Relaxed surfaces of Zn8Se7S (F-43m)

Miller indices refer to the conventional cell with roughly a = 11.4 Å. A slab's termination, or an adsorbate's site, needn't be the most stable one. Unless it was free, the lattice is the bulk crystal's, which may come from another functional.

A (110) slab (3 S, 21 Se and 24 Zn atoms), relaxed in r2SCAN with the first 16 atoms held:
48
Lattice="7.9643 0 0 0 11.2632 0 0 0 23.9509" pbc="T T F"
Se 1.987 2.816 11.003
Se 5.978 2.816 11.003
Zn 3.982 4.221 11.012
Se 1.995 8.447 11.012
Se 5.969 8.447 11.012
Zn 0 9.852 11.004
Zn 3.982 9.895 10.952
Zn 0 4.263 11.063
Se 0 0 12.999
Zn 1.995 1.411 12.999
Zn 5.969 1.411 12.999
S 0 5.632 12.999
Se 3.982 5.638 12.999
Zn 1.936 7 12.999
Zn 6.029 7 12.999
Se 3.982 11.257 12.999
Se 2 2.676 6.866
Se 5.964 2.676 6.866
Se 2.022 8.416 6.87
Se 5.942 8.416 6.87
Zn 0 3.791 7.523
Zn 3.982 3.829 7.488
Zn 0 9.491 7.489
Zn 3.982 9.576 7.572
Zn 2.049 1.412 8.946
Zn 5.915 1.412 8.946
Zn 1.991 7.101 8.92
Zn 5.974 7.101 8.92
Se 0 0.041 9.041
Se 0 5.657 9.034
Se 3.982 5.661 9.019
S 3.982 0.042 9.072
Se 1.984 2.86 14.973
Se 5.981 2.86 14.973
Zn 0 4.322 15
Se 1.984 8.462 14.978
Se 5.981 8.462 14.978
Zn 3.982 4.28 15.081
Zn 0 9.908 15.084
Zn 3.982 9.892 15.071
Zn 2.021 1.004 16.494
Zn 5.943 1.004 16.494
Zn 1.993 6.654 16.539
Zn 5.971 6.654 16.539
S 3.982 11.22 16.965
Se 0 5.51 17.13
Se 3.982 5.528 17.178
Se 0 11.182 17.158

A (110) slab (3 S, 21 Se and 24 Zn atoms), relaxed in r2SCAN:
48
Lattice="7.9643 0 0 0 11.2632 0 0 0 25.895" pbc="T T F"
Se 1.949 2.828 6.817
Se 6.015 2.828 6.817
Zn 3.982 3.79 7.436
Zn 0 3.905 7.559
Se 0 11.195 8.73
Zn 1.983 1.307 8.794
Zn 5.981 1.307 8.794
Se 3.982 11.214 8.78
Se 3.982 5.731 8.92
S 0 5.692 9.059
Zn 1.937 6.825 9.503
Zn 6.027 6.825 9.503
Zn 0 10.125 10.834
Se 1.999 2.83 10.888
Se 5.965 2.83 10.888
Zn 3.982 10.174 10.903
Zn 0 4.192 11.031
Zn 3.982 4.219 10.998
Se 1.994 8.63 10.994
Se 5.97 8.63 10.994
Se 0 0.112 12.948
S 3.982 0.106 12.948
Zn 2.052 1.479 12.948
Zn 5.912 1.479 12.948
Se 0 5.723 12.948
Se 3.982 5.72 12.948
Zn 1.992 7.175 12.948
Zn 5.972 7.175 12.948
Zn 0 4.192 14.864
Zn 3.982 4.219 14.897
Se 1.994 8.63 14.901
Se 5.97 8.63 14.901
Se 1.999 2.83 15.007
Se 5.965 2.83 15.007
Zn 3.982 10.174 14.992
Zn 0 10.125 15.061
Zn 1.937 6.825 16.392
Zn 6.027 6.825 16.392
S 0 5.692 16.836
Se 3.982 5.731 16.975
Zn 1.983 1.307 17.101
Zn 5.981 1.307 17.101
Se 3.982 11.214 17.115
Se 0 11.195 17.165
Zn 0 3.905 18.336
Zn 3.982 3.79 18.459
Se 1.949 2.828 19.078
Se 6.015 2.828 19.078

A (100) slab (2 S, 14 Se and 16 Zn atoms), relaxed in r2SCAN with the first 12 atoms held:
32
Lattice="7.9643 0 0 0 7.9643 0 0 0 25.2454" pbc="T T F"
Se 1.995 1.987 11.197
Se 5.969 1.987 11.197
Se 1.995 5.978 11.197
Se 5.969 5.978 11.197
Zn 1.936 0 12.644
Zn 6.029 0 12.644
Zn 1.987 3.982 12.602
Zn 5.977 3.982 12.602
S 0 0 14.012
Se 3.982 0 14.006
Se 0 3.982 14.018
Se 3.982 3.982 14.012
Zn 1.981 0 8.113
Zn 5.945 3.982 8.205
Se 4.215 0 8.274
Se 7.712 0 8.279
Se 0.222 3.982 8.261
S 3.825 3.982 8.444
Zn 3.978 2.005 9.75
Zn 3.978 5.96 9.75
Zn 0.002 1.995 9.752
Zn 0.002 5.969 9.752
Zn 0.004 1.922 15.392
Zn 0.004 6.042 15.392
Zn 3.983 1.987 15.451
Zn 3.983 5.977 15.451
Se 1.977 1.741 16.899
Se 5.996 2.228 16.893
Se 5.996 5.737 16.893
Se 1.977 6.223 16.899
Zn 1.934 3.982 17.02
Zn 5.967 0 17.095

A (331) slab (4 S, 28 Se and 32 Zn atoms), relaxed in r2SCAN with the first 27 atoms held:
64
Lattice="7.9643 0 0 3.9822 17.3578 0 0 0 23.3713" pbc="T T F"
Zn 2.047 2.246 9.626
Zn 5.918 2.246 9.626
Zn 7.964 10.959 9.614
S 3.982 0.914 9.94
Se 7.964 0.919 9.939
Se 5.969 9.593 9.944
Se 9.96 9.593 9.944
Zn 3.982 5.48 10.914
Zn 5.969 14.163 10.908
Zn 9.959 14.163 10.908
Zn 7.964 5.532 10.954
Se 1.987 4.11 11.228
Se 5.978 4.11 11.228
Se 3.982 12.784 11.233
Se 7.964 12.79 11.232
Zn 3.982 0.025 12.138
Zn 6.029 8.641 12.21
Zn 9.9 8.641 12.21
Zn 3.982 17.354 12.198
Se 3.982 7.314 12.523
S 7.964 7.309 12.524
Se 5.978 15.988 12.528
Se 9.951 15.988 12.528
Zn 1.995 3.2 13.492
Zn 5.969 3.2 13.492
Zn 3.982 11.927 13.538
Zn 7.964 11.875 13.498
Se 2 2.879 7.21
Se 5.964 2.879 7.21
Se 7.964 11.611 7.196
S 3.982 11.733 7.331
Zn 3.982 4.106 7.51
Zn 5.954 12.797 7.548
Zn 9.974 12.797 7.548
Zn 7.964 4.074 7.56
Se 3.982 6.333 8.42
Se 5.994 15.046 8.441
Se 9.935 15.046 8.441
Se 7.964 6.318 8.472
Zn 1.993 7.567 8.808
Zn 5.972 7.567 8.808
Zn 3.982 16.232 8.842
Zn 7.964 16.306 8.903
Zn 3.982 11.014 9.567
Se 3.982 1.804 13.734
Se 7.964 1.816 13.749
Se 5.966 10.497 13.734
Se 9.963 10.497 13.734
Zn 7.964 6.225 14.886
Zn 3.982 6.186 14.976
S 3.982 13.614 15.035
Zn 5.941 14.807 14.993
Zn 9.988 14.807 14.993
Se 1.977 4.885 15.169
Se 5.988 4.885 15.169
Se 7.964 13.517 15.214
Zn 3.982 0.269 15.63
Zn 7.964 0.307 15.65
Zn 5.969 9.017 15.662
Zn 9.96 9.017 15.662
Se 3.982 8.101 16.523
Se 7.964 8.091 16.487
Se 5.967 16.734 16.507
Se 9.962 16.734 16.507

A (211) slab (5 S, 35 Se and 40 Zn atoms), relaxed in r2SCAN with the first 24 atoms held:
80
Lattice="7.9643 0 0 0 19.5085 0 0 0 25.4404" pbc="T T F"
Zn 1.995 7.317 11.568
Zn 5.969 7.317 11.568
Se 1.987 9.758 11.573
Se 5.978 9.758 11.573
Zn 1.936 17.047 11.603
Zn 6.029 17.047 11.603
Se 1.995 19.505 11.568
Se 5.969 19.505 11.568
Zn 3.982 4.042 12.656
Zn 0 4.059 12.72
Se 0 6.503 12.72
Se 3.982 6.499 12.725
Zn 3.982 13.82 12.725
Zn 0 13.887 12.72
S 0 16.257 12.72
Se 3.982 16.261 12.715
Zn 1.987 0.815 13.867
Zn 5.977 0.815 13.867
Se 1.995 3.255 13.872
Se 5.969 3.255 13.872
Zn 2.047 10.544 13.902
Zn 5.918 10.544 13.902
Se 1.987 13.002 13.867
Se 5.978 13.002 13.867
Se 2.111 3.359 6.771
Se 6.219 12.955 6.835
Zn 0.621 13.009 7.269
Zn 2.028 1.158 7.507
Zn 6.039 10.719 7.647
Se 7.86 0.147 7.967
Se 4.16 0.166 8.012
Se 3.843 9.907 7.98
S 0.077 9.821 8.194
Zn 3.962 7.682 8.631
Zn 0.083 17.442 8.633
Zn 0.02 7.665 8.703
Zn 3.982 17.463 8.695
Zn 2.086 3.932 8.995
Zn 2.083 13.638 8.981
Zn 6.031 13.741 9.144
Se 5.957 6.448 9.193
Se 6.02 16.248 9.245
Se 2.004 6.463 9.263
Se 2.027 16.202 9.274
Zn 5.909 4.076 9.815
Zn 3.996 0.826 10.337
Zn 7.95 0.757 10.32
Zn 3.966 10.588 10.347
Se 0.071 3.246 10.404
Zn 0.016 10.623 10.395
Se 4.009 13.032 10.362
S 3.918 3.237 10.45
Se 0.025 13.048 10.466
Se 0.038 19.428 14.867
Se 3.948 19.449 14.887
S 3.985 9.671 15.008
Zn 0.091 16.975 14.995
Zn 7.823 7.136 15.086
Zn 4.123 7.202 15.075
Se 7.956 9.678 15.061
Zn 3.908 17.001 15.088
Se 1.995 6.223 16.056
Zn 2.005 13.919 16.194
Zn 1.944 3.523 16.342
Zn 5.978 3.996 16.291
Zn 5.987 13.294 16.27
Se 1.976 16.321 16.329
Se 5.961 6.461 16.429
Se 5.994 16.765 16.481
Zn 7.484 0.901 16.949
Zn 3.584 10.84 16.935
Zn 4.453 0.853 17.001
Zn 0.449 10.909 17.073
S 7.886 3.044 17.37
Zn 1.973 7.913 17.542
Se 3.973 13.074 17.487
Se 0.024 13.152 17.522
Se 4.01 3.075 17.559
Se 6.005 18.705 17.951
Se 2.059 9.895 18.615
